Relaxed structures from a DFT study of these cases:
- tetrakis(dimethylamido)titanium adsorbed on a full inhibitor layer of butanethiol (bound by BuSH → C4H9S* + ½ H2; 5.7 per nm²) on bare Ru(0001)
- the reaction Ti(NMe2)4 → C8H23N4Ti* + H* (by C-H scission; Ti(NMe2)4 = tetrakis(dimethylamido)titanium) at a full inhibitor layer of butanethiol (bound by BuSH → C4H9S* + ½ H2; 5.7 per nm²) on bare Ru(0001)
- the reaction [C4H9S]* + Ti(NMe2)4 → NMe2* + [C4H9S]Ti(NMe2)3 (Ti(NMe2)4 = tetrakis(dimethylamido)titanium) at a full inhibitor layer of butanethiol (bound by BuSH → C4H9S* + ½ H2; 5.7 per nm²) on bare Ru(0001)
- the reaction Ti(NMe2)4 → Ti(NMe2)3* + NMe2* (Ti(NMe2)4 = tetrakis(dimethylamido)titanium) at a full inhibitor layer of butanethiol (bound by BuSH → C4H9S* + ½ H2; 5.7 per nm²) on bare Ru(0001)
- tetrakis(dimethylamido)titanium adsorbed on a full inhibitor layer of butanethiol (bound by BuSH → C4H9S* + ½ H2; 5.7 per nm²), less one molecule per cell, on bare Ru(0001)
- the reaction Ti(NMe2)4 → C8H23N4Ti* + H* (by C-H scission; Ti(NMe2)4 = tetrakis(dimethylamido)titanium) at a full inhibitor layer of butanethiol (bound by BuSH → C4H9S* + ½ H2; 5.7 per nm²), less one molecule per cell, on bare Ru(0001)
- the reaction [C4H9S]* + Ti(NMe2)4 → NMe2* + [C4H9S]Ti(NMe2)3 (Ti(NMe2)4 = tetrakis(dimethylamido)titanium) at a full inhibitor layer of butanethiol (bound by BuSH → C4H9S* + ½ H2; 5.7 per nm²), less one molecule per cell, on bare Ru(0001)
- the reaction Ti(NMe2)4 → Ti(NMe2)3* + NMe2* (Ti(NMe2)4 = tetrakis(dimethylamido)titanium) at a full inhibitor layer of butanethiol (bound by BuSH → C4H9S* + ½ H2; 5.7 per nm²), less one molecule per cell, on bare Ru(0001)

They can include metastable forms and reference structures, such as a clean host or a free molecule. Learned potentials proposed many of the starting structures, and made any amorphous part.

A slab (C40H96N4Ru100S8Ti), relaxed in r2SCAN+rVV10 with the first 50 atoms held:
249
Lattice="13.485 0 0 -6.7425 11.6784 0 0 0 32.5" pbc="T T F"
Ru 0 1.557 6
Ru 2.697 1.557 6
Ru 5.394 1.557 6
Ru 8.091 1.557 6
Ru 10.788 1.557 6
Ru -1.349 3.893 6
Ru 1.348 3.893 6
Ru 4.045 3.893 6
Ru 6.742 3.893 6
Ru 9.439 3.893 6
Ru -2.697 6.229 6
Ru 0 6.229 6
Ru 2.697 6.229 6
Ru 5.394 6.229 6
Ru 8.091 6.229 6
Ru -4.046 8.564 6
Ru -1.349 8.564 6
Ru 1.348 8.564 6
Ru 4.045 8.564 6
Ru 6.742 8.564 6
Ru -5.394 10.9 6
Ru -2.697 10.9 6
Ru 0 10.9 6
Ru 2.697 10.9 6
Ru 5.394 10.9 6
Ru 1.348 0.779 8.126
Ru 4.045 0.779 8.126
Ru 6.742 0.779 8.126
Ru 9.439 0.779 8.126
Ru 12.136 0.779 8.126
Ru 0 3.114 8.126
Ru 2.697 3.114 8.126
Ru 5.394 3.114 8.126
Ru 8.091 3.114 8.126
Ru 10.788 3.114 8.126
Ru -1.349 5.45 8.126
Ru 1.348 5.45 8.126
Ru 4.045 5.45 8.126
Ru 6.742 5.45 8.126
Ru 9.439 5.45 8.126
Ru -2.697 7.786 8.126
Ru 0 7.786 8.126
Ru 2.697 7.786 8.126
Ru 5.394 7.786 8.126
Ru 8.091 7.786 8.126
Ru -4.046 10.121 8.126
Ru -1.349 10.121 8.126
Ru 1.348 10.121 8.126
Ru 4.045 10.121 8.126
Ru 6.742 10.121 8.126
Ru 5.387 1.559 10.238
Ru 8.092 1.554 10.244
Ru 10.789 1.559 10.233
Ru -1.359 3.891 10.243
Ru 6.738 3.9 10.248
Ru -2.707 6.242 10.231
Ru -0.006 6.224 10.232
Ru -4.047 8.569 10.236
Ru 4.053 8.563 10.234
Ru -5.388 10.907 10.25
Ru -2.7 10.907 10.235
Ru 0.004 10.906 10.249
Ru 2.704 10.904 10.236
Ru 0.006 1.546 10.257
Ru 2.686 1.561 10.257
Ru 1.359 3.884 10.254
Ru 4.042 3.89 10.258
Ru 9.446 3.896 10.254
Ru 2.696 6.229 10.265
Ru 5.399 6.235 10.252
Ru 8.092 6.231 10.253
Ru -1.356 8.558 10.256
Ru 1.355 8.556 10.252
Ru 6.744 8.564 10.261
Ru 5.395 10.901 10.263
Ru 1.35 0.778 12.3
Ru 4.035 0.769 12.317
Ru 6.783 0.779 12.315
Ru 9.454 0.767 12.304
Ru 0.008 3.118 12.317
Ru 5.41 3.103 12.318
Ru 10.788 3.099 12.324
Ru 8.088 3.159 12.31
Ru -1.354 5.447 12.29
Ru 4.04 5.42 12.326
Ru 9.426 5.426 12.322
Ru 1.324 5.47 12.307
Ru 6.743 5.468 12.282
Ru -2.696 7.764 12.327
Ru 0.002 7.8 12.32
Ru 2.699 7.769 12.328
Ru 5.43 7.767 12.342
Ru 8.07 7.79 12.337
Ru -4.038 10.13 12.302
Ru -1.342 10.116 12.307
Ru 1.347 10.133 12.317
Ru 4.048 10.119 12.317
Ru 6.762 10.16 12.286
Ru 12.181 0.746 12.35
Ru 2.697 3.138 12.365
S 5.387 1.508 14.038
S 4.061 8.563 14.016
S 0.01 9.323 14.048
S 10.735 1.535 14.078
S -0.187 4.624 14.071
S -4.093 8.623 14.076
S 3.554 4.287 14.317
S 8.65 4.366 14.275
H 7.014 6.144 14.78
H -4.3 11.399 14.768
H -5.893 10.731 14.962
H 2.277 6.152 15.238
C 7.347 5.224 15.28
H 8.765 1.573 15.413
H -2.03 4.02 15.41
H 6.494 4.544 15.352
H 1.529 1.857 15.489
H 5.078 10.725 15.515
C -4.935 10.858 15.485
C 9.772 1.211 15.639
C 2.557 5.161 15.607
H 9.742 0.121 15.708
C 4.701 1.378 15.748
H 3.724 1.861 15.671
C -1.072 4.47 15.675
H -1.869 6.45 15.722
C -4.317 9.498 15.722
H 1.648 4.578 15.753
C 4.084 8.863 15.839
H 4.549 0.306 15.906
H -0.047 1.205 15.868
C 0.048 9.085 15.873
H 6.137 9.434 16.048
H 0.797 8.31 16.057
H -0.936 8.684 16.132
H 3.078 9.225 16.076
H -3.311 9.567 16.149
H -0.27 11.172 16.135
C 5.148 9.879 16.21
C 0.951 1.373 16.285
H -0.498 3.765 16.285
H 4.233 7.89 16.312
H -4.93 8.843 16.35
C -1.252 5.805 16.362
H 1.378 10.678 16.409
H 8.793 6.233 16.5
H -0.28 6.299 16.47
H 5.656 3.077 16.632
C 7.958 5.532 16.636
C 0.338 10.389 16.591
C 1.596 0.057 16.708
H 10.426 2.93 16.736
H 4.303 5.739 16.72
H 6.547 1.578 16.845
C 5.54 2.008 16.839
C 10.349 1.851 16.883
C 3.353 5.222 16.896
H 8.395 4.611 17.046
H 11.366 1.483 17.059
H 0.865 2.074 17.118
H 2.558 0.248 17.197
H 3.615 4.204 17.206
H 6.488 6.994 17.216
H -5.768 11.221 17.449
H -2.844 5.104 17.628
C 6.958 6.095 17.635
C -1.897 5.642 17.737
H 2.425 6.962 17.745
C 5.023 10.373 17.652
H 6.152 5.368 17.775
H -2.805 7.609 17.826
H 3.995 10.71 17.826
H 5.652 11.26 17.775
H 8.531 2.131 17.988
C 2.586 5.913 18.018
C 9.477 1.59 18.109
H 1.588 5.465 18.105
C 0.068 10.328 18.093
H 9.212 0.527 18.162
C 4.878 1.815 18.204
H 3.869 2.245 18.177
H -0.976 10.034 18.26
H 4.739 0.744 18.389
H -1.255 5.012 18.365
C -2.146 6.975 18.428
H 0.88 8.351 18.512
H 6.435 8.989 18.532
H 0.17 11.338 18.505
H -1.212 7.521 18.582
H 4.758 8.463 18.668
C 5.412 9.338 18.698
H 2.043 9.661 18.701
C 0.994 9.384 18.849
H 8.356 7.194 18.879
H -3.573 10.491 18.924
C 7.596 6.415 18.98
H 1.583 1.185 19.198
H 0.04 2.061 19.242
H 5.814 3.508 19.189
C 5.67 2.435 19.346
H 4.314 6.24 19.292
H 6.66 1.98 19.432
C 10.157 2.012 19.405
H 10.452 3.064 19.367
H 8.086 5.53 19.396
C 3.303 5.829 19.359
H -2.618 6.839 19.404
H 11.061 1.421 19.578
H 1.555 2.918 19.569
H -5.173 10.21 19.629
C 1.026 1.962 19.725
H 3.395 4.788 19.685
H 6.859 6.763 19.708
H 5.367 9.758 19.705
C -4.097 10.139 19.826
H 0.792 9.403 19.922
H -3.852 9.073 19.951
H 2.77 6.378 20.139
H 9.501 1.878 20.269
H 5.159 2.303 20.302
H -1.712 11.222 20.482
N -3.736 10.908 20.997
N 0.903 1.639 21.124
C -2.328 10.816 21.299
H -2.016 9.771 21.448
H -0.824 2.808 21.476
H 6.45 8.526 21.578
H 0.71 3.641 21.775
H 4.831 10.386 21.81
C 0.2 2.668 21.856
Ti 1.577 0.05 21.973
H 8.126 8.784 22.103
H -2.095 11.371 22.209
C 7.086 9.046 22.312
N 6.898 10.478 22.259
H 12.148 0.263 22.431
C 5.529 10.86 22.518
H 3.288 2.081 22.746
H 0.133 2.412 22.916
H 6.829 8.642 23.303
H 5.212 10.56 23.528
N 2.209 0.551 23.698
C 3.102 1.689 23.752
H 4.074 1.424 24.193
H 2.681 2.508 24.355
H -5.51 10.844 24.915
C 1.915 0.011 25.002
H -3.916 11.344 25.512
H 1.448 0.765 25.655

A slab (C32H72Ru100S8), relaxed in r2SCAN+rVV10 with the first 50 atoms held:
212
Lattice="13.485 0 0 -6.7425 11.6784 0 0 0 27.5" pbc="T T F"
Ru 0 1.557 6
Ru 2.697 1.557 6
Ru 5.394 1.557 6
Ru 8.091 1.557 6
Ru 10.788 1.557 6
Ru -1.349 3.893 6
Ru 1.348 3.893 6
Ru 4.045 3.893 6
Ru 6.742 3.893 6
Ru 9.439 3.893 6
Ru -2.697 6.229 6
Ru 0 6.229 6
Ru 2.697 6.229 6
Ru 5.394 6.229 6
Ru 8.091 6.229 6
Ru -4.046 8.564 6
Ru -1.349 8.564 6
Ru 1.348 8.564 6
Ru 4.045 8.564 6
Ru 6.742 8.564 6
Ru -5.394 10.9 6
Ru -2.697 10.9 6
Ru 0 10.9 6
Ru 2.697 10.9 6
Ru 5.394 10.9 6
Ru 1.348 0.779 8.126
Ru 4.045 0.779 8.126
Ru 6.742 0.779 8.126
Ru 9.439 0.779 8.126
Ru 12.136 0.779 8.126
Ru 0 3.114 8.126
Ru 2.697 3.114 8.126
Ru 5.394 3.114 8.126
Ru 8.091 3.114 8.126
Ru 10.788 3.114 8.126
Ru -1.349 5.45 8.126
Ru 1.348 5.45 8.126
Ru 4.045 5.45 8.126
Ru 6.742 5.45 8.126
Ru 9.439 5.45 8.126
Ru -2.697 7.786 8.126
Ru 0 7.786 8.126
Ru 2.697 7.786 8.126
Ru 5.394 7.786 8.126
Ru 8.091 7.786 8.126
Ru -4.046 10.121 8.126
Ru -1.349 10.121 8.126
Ru 1.348 10.121 8.126
Ru 4.045 10.121 8.126
Ru 6.742 10.121 8.126
Ru 5.386 1.554 10.237
Ru 8.091 1.551 10.236
Ru 10.792 1.553 10.233
Ru -1.357 3.89 10.246
Ru 6.738 3.901 10.241
Ru -2.704 6.239 10.228
Ru 5.394 6.234 10.243
Ru -4.043 8.571 10.227
Ru 4.043 8.565 10.243
Ru -2.709 10.902 10.245
Ru 2.703 10.895 10.228
Ru 0.007 1.544 10.26
Ru 2.684 1.556 10.263
Ru 1.356 3.887 10.255
Ru 4.042 3.893 10.255
Ru 9.445 3.894 10.251
Ru -0.005 6.224 10.254
Ru 2.696 6.227 10.264
Ru 8.095 6.233 10.254
Ru -1.354 8.562 10.252
Ru 1.359 8.561 10.251
Ru 6.743 8.569 10.261
Ru -5.391 10.902 10.26
Ru 0.005 10.896 10.25
Ru 5.395 10.902 10.253
Ru 12.171 0.737 12.35
Ru 1.354 0.768 12.312
Ru 4.02 0.764 12.33
Ru 6.779 0.781 12.306
Ru 9.454 0.765 12.283
Ru 0.005 3.113 12.321
Ru 5.409 3.117 12.309
Ru 10.785 3.078 12.327
Ru 8.086 3.155 12.31
Ru -1.36 5.441 12.303
Ru 4.047 5.436 12.33
Ru 9.43 5.416 12.318
Ru 1.333 5.463 12.314
Ru 6.741 5.463 12.276
Ru -2.672 7.766 12.316
Ru 0.003 7.782 12.285
Ru 2.738 7.799 12.344
Ru 5.412 7.778 12.29
Ru 8.059 7.778 12.332
Ru -1.314 10.103 12.314
Ru 1.317 10.119 12.325
Ru 4.051 10.074 12.331
Ru 6.739 10.142 12.294
Ru -4.047 10.158 12.342
Ru 2.693 3.137 12.361
S 5.403 1.524 14
S -4.029 8.573 14.005
S 10.736 1.495 14.096
S -0.196 4.599 14.09
S 3.573 4.327 14.321
S 8.703 4.351 14.286
S 3.46 8.928 14.308
S -0.022 9.982 14.299
H 5.518 7.521 14.432
H 0.504 7.572 14.477
H 6.158 9.928 14.791
H 7.429 6.322 14.914
C 4.96 8.197 15.115
C -0.041 8.308 15.1
H 8.623 1.38 15.204
H -1.087 7.994 15.154
H 6.543 4.834 15.313
C 7.523 5.319 15.342
H 2.815 6.38 15.351
H 2.796 11.556 15.38
C 9.596 0.965 15.475
H -5.249 10.641 15.492
H -2.012 4.176 15.589
H 1.651 5.089 15.593
C 2.713 5.327 15.62
C 5.88 9.28 15.639
H -3.566 11.035 15.687
C 5.069 1.335 15.798
C -0.955 4.396 15.763
C -3.973 8.949 15.819
H 3.998 1.533 15.901
H 4.589 7.542 15.91
H 5.265 0.276 15.992
H 6.808 8.809 15.979
H -0.493 2.338 16.143
H -2.95 8.727 16.128
C -4.36 10.393 16.08
H -0.872 5.381 16.235
H -4.645 8.234 16.303
H 1.665 8.632 16.364
H 4.376 10.604 16.38
H 6.957 2.133 16.46
H 5.628 3.282 16.48
H 0.83 3.428 16.494
C 0.615 8.337 16.474
C -0.258 3.318 16.574
C 5.891 2.242 16.688
C 8.1 5.383 16.748
H 9.116 5.798 16.695
C 5.294 10.142 16.749
C 10.06 1.411 16.845
H 9.925 2.495 16.94
H 4.399 5.252 16.948
H 0.616 7.31 16.86
H 11.131 1.213 16.96
C 3.33 5.008 16.97
H 5.99 10.964 16.95
H 8.207 4.368 17.149
H -0.033 10.281 17.123
H 3.27 3.926 17.152
H 7.083 7.209 17.249
H -1.137 8.982 17.534
C -0.076 9.246 17.48
H 1.828 0.068 17.635
C -4.621 10.694 17.555
C 7.253 6.224 17.695
H 6.261 5.772 17.792
H 2.674 11.281 17.804
C 9.299 0.682 17.95
H 8.227 0.88 17.852
H 2.685 6.828 17.921
H 4.261 8.598 17.888
H -5.485 10.11 17.895
C -0.654 3.374 18.047
C 5.004 9.385 18.04
H -1.736 3.243 18.144
C 2.665 5.752 18.123
H -2.54 10.935 18.122
C 5.633 1.924 18.16
H 1.606 5.472 18.166
H 5.943 0.892 18.366
H 4.553 1.958 18.35
H -0.433 4.373 18.44
H 5.907 8.912 18.437
H -0.147 1.318 18.516
H -3.209 9.356 18.531
C -3.438 10.423 18.476
H 1.157 2.468 18.821
H 1.606 9.414 18.841
H 4.615 10.054 18.812
C 0.073 2.326 18.879
H 7.43 2.859 18.932
C 0.545 9.149 18.867
H 6.009 3.903 18.952
H 8.857 6.888 18.992
C 6.351 2.877 19.104
C 7.888 6.387 19.069
C 9.78 1.07 19.341
H 0.473 8.13 19.258
H 10.84 0.832 19.466
H 9.665 2.144 19.514
H 8.057 5.416 19.541
C 3.332 5.47 19.462
H 4.372 5.806 19.457
H -3.642 10.768 19.492
H 0.052 9.816 19.577
H 3.333 4.399 19.685
H 7.258 6.978 19.736
H -0.216 2.374 19.931
H 9.223 0.546 20.12
H 6.175 2.619 20.15
H 2.822 5.981 20.281

A slab (C40H96N4Ru100S8Ti), relaxed in r2SCAN+rVV10 with the first 50 atoms held:
249
Lattice="13.485 0 0 -6.7425 11.6784 0 0 0 32.5" pbc="T T F"
Ru 0 1.557 6
Ru 2.697 1.557 6
Ru 5.394 1.557 6
Ru 8.091 1.557 6
Ru 10.788 1.557 6
Ru -1.349 3.893 6
Ru 1.348 3.893 6
Ru 4.045 3.893 6
Ru 6.742 3.893 6
Ru 9.439 3.893 6
Ru -2.697 6.229 6
Ru 0 6.229 6
Ru 2.697 6.229 6
Ru 5.394 6.229 6
Ru 8.091 6.229 6
Ru -4.046 8.564 6
Ru -1.349 8.564 6
Ru 1.348 8.564 6
Ru 4.045 8.564 6
Ru 6.742 8.564 6
Ru -5.394 10.9 6
Ru -2.697 10.9 6
Ru 0 10.9 6
Ru 2.697 10.9 6
Ru 5.394 10.9 6
Ru 1.348 0.779 8.126
Ru 4.045 0.779 8.126
Ru 6.742 0.779 8.126
Ru 9.439 0.779 8.126
Ru 12.136 0.779 8.126
Ru 0 3.114 8.126
Ru 2.697 3.114 8.126
Ru 5.394 3.114 8.126
Ru 8.091 3.114 8.126
Ru 10.788 3.114 8.126
Ru -1.349 5.45 8.126
Ru 1.348 5.45 8.126
Ru 4.045 5.45 8.126
Ru 6.742 5.45 8.126
Ru 9.439 5.45 8.126
Ru -2.697 7.786 8.126
Ru 0 7.786 8.126
Ru 2.697 7.786 8.126
Ru 5.394 7.786 8.126
Ru 8.091 7.786 8.126
Ru -4.046 10.121 8.126
Ru -1.349 10.121 8.126
Ru 1.348 10.121 8.126
Ru 4.045 10.121 8.126
Ru 6.742 10.121 8.126
Ru 5.388 1.553 10.235
Ru 8.093 1.553 10.235
Ru 10.791 1.556 10.23
Ru 6.737 3.9 10.244
Ru -2.703 6.241 10.234
Ru 5.398 6.236 10.246
Ru 8.093 6.228 10.246
Ru -4.044 8.57 10.226
Ru 4.051 8.559 10.23
Ru 6.742 8.562 10.239
Ru -2.702 10.901 10.241
Ru 0.007 10.897 10.247
Ru 2.704 10.893 10.235
Ru 0.01 1.548 10.271
Ru 2.687 1.559 10.252
Ru -1.356 3.892 10.251
Ru 1.354 3.884 10.255
Ru 4.037 3.89 10.257
Ru 9.445 3.893 10.252
Ru -0.006 6.228 10.253
Ru 2.698 6.229 10.272
Ru -1.352 8.561 10.251
Ru 1.354 8.561 10.254
Ru -5.388 10.909 10.263
Ru 5.394 10.899 10.275
Ru 1.371 0.776 12.334
Ru 4.019 0.759 12.322
Ru 6.784 0.777 12.3
Ru 9.446 0.765 12.282
Ru 0.001 3.143 12.331
Ru 5.409 3.112 12.303
Ru 10.782 3.091 12.321
Ru 8.079 3.159 12.312
Ru -1.357 5.443 12.309
Ru 4.045 5.42 12.337
Ru 9.427 5.423 12.317
Ru 1.338 5.464 12.306
Ru 6.741 5.472 12.28
Ru -2.674 7.766 12.324
Ru 0.003 7.782 12.284
Ru 2.676 7.761 12.334
Ru 5.41 7.776 12.325
Ru 8.05 7.771 12.315
Ru -4.036 10.147 12.329
Ru -1.312 10.098 12.313
Ru 1.33 10.117 12.321
Ru 4.039 10.115 12.325
Ru 6.761 10.134 12.303
Ru 12.159 0.754 12.379
Ru 2.688 3.132 12.362
H -6.7 11.667 13.418
S 5.408 1.511 13.978
S 4.046 8.506 14.036
S -4.084 8.56 13.976
S 10.682 1.508 14.078
S -0.254 4.613 14.147
S 3.574 4.253 14.325
S 8.683 4.381 14.289
S 0.024 10.018 14.275
H 0.456 7.616 14.725
H 7.527 6.392 15.018
C 0.012 8.456 15.277
H 8.692 1.37 15.364
H -2.223 4.004 15.365
H 6.561 4.942 15.372
C 7.568 5.37 15.407
H 2.367 6.098 15.389
H -1.044 8.222 15.44
H 5.368 7.174 15.493
H 2.945 11.595 15.537
C 9.701 1.009 15.578
C -1.19 4.162 15.68
C 2.611 5.071 15.679
C 4.695 8.004 15.707
H 5.719 9.896 15.659
C 5.098 1.304 15.771
H 1.673 4.521 15.769
C -4.224 8.777 15.793
H -2.415 9.908 15.786
H -3.866 10.879 15.81
H 4.024 1.473 15.89
H 5.324 0.253 15.965
H -0.771 3.203 16.001
H 8.195 8.899 15.998
H -3.873 7.838 16.228
C -3.413 9.977 16.234
H 3.839 7.628 16.269
H 0.501 0.652 16.37
H 6.979 2.123 16.409
H 5.653 3.27 16.396
H -1.597 6.126 16.449
H 1.828 8.672 16.408
C 5.371 9.172 16.408
C 5.914 2.236 16.637
C 0.748 8.669 16.596
H 9.227 5.63 16.734
H 10.226 2.652 16.837
C -1.078 5.214 16.768
C 8.176 5.318 16.801
C 10.25 1.559 16.876
H 2.151 2.272 16.941
H -0.027 5.493 16.909
H 4.351 5.543 16.864
H 6.264 8.804 16.926
H 3.527 10.127 16.936
H 0.863 10.802 16.91
H 11.304 1.272 16.992
C 3.408 4.997 16.972
H 8.194 4.278 17.148
H 3.69 3.957 17.162
H 0.545 7.794 17.23
H -0.714 10.132 17.194
C 0.626 0.269 17.383
C 4.461 9.84 17.429
C 0.35 9.941 17.35
H 7.524 7.237 17.513
H 7.057 10.934 17.597
H 0.77 2.973 17.796
H 6.393 5.944 17.844
C 7.462 6.19 17.83
C -3.291 10.091 17.75
H 4.918 10.774 17.769
C 1.637 2.313 17.907
H -1.863 8.456 17.856
H 8.404 1.373 17.964
H 10.75 4.589 17.998
H 2.353 6.577 17.987
H -2.655 10.956 17.974
C 9.451 1.08 18.085
C 5.656 1.956 18.114
C -1.652 4.713 18.095
H 2.708 11.668 18.117
C 2.638 5.537 18.174
H -4.268 10.312 18.189
N 1.213 0.98 18.322
H 4.574 1.942 18.296
H -1.26 3.709 18.298
H 1.694 4.993 18.273
H 6.013 0.946 18.353
H -3.476 8.041 18.425
H 3.386 8.208 18.396
C -2.729 8.837 18.404
H 2.31 2.741 18.649
C 4.159 8.94 18.625
H 5.946 3.982 18.799
C 0.635 9.863 18.843
H 7.397 2.986 18.887
H 5.049 8.383 18.927
C 6.314 2.98 19.025
H 1.698 9.726 19.039
H -1.726 6.635 19.099
C 8.048 6.046 19.23
H 9.109 6.311 19.241
C -1.342 5.63 19.271
H 0.107 9.021 19.299
C 10.001 1.621 19.397
H 9.974 2.715 19.418
H -0.263 5.716 19.43
H 4.37 5.978 19.405
H -2.416 9.019 19.435
H 7.112 9.054 19.364
H 0.321 10.775 19.36
H 11.044 1.315 19.531
C 3.425 5.433 19.473
H 3.818 9.515 19.49
H 7.969 5.019 19.589
H 3.667 4.39 19.699
H 6.215 10.545 19.702
H 7.537 6.689 19.95
H 6.12 2.785 20.082
H 0.456 3.234 20.229
H -1.787 5.259 20.197
C 6.856 9.779 20.153
H -2.74 11.297 20.203
Ti 1.445 0.536 20.321
H 9.428 1.255 20.253
H 2.868 5.838 20.321
H 5.054 0.997 20.516
H -1.252 3.015 20.631
N -5.45 10.373 20.738
C 4.202 0.432 20.91
H -4.334 8.587 20.857
H 6.248 9.252 20.904
C -0.228 2.83 20.982
N 3.031 1.268 21.083
N 0.009 1.422 21.206
C -4.665 9.423 21.487
H 4.074 2.994 21.7
H 11.557 1.016 21.938
H -0.087 3.415 21.904
H -3.783 9.9 21.915
H -2.223 11.656 21.862
C 3.25 2.342 22.021
H 2.352 2.953 22.117
C 12.612 0.882 22.216
H 8.231 8.995 22.312
H 6.058 11.496 22.359
H 3.51 1.958 23.019
H -0.727 1.387 23.183
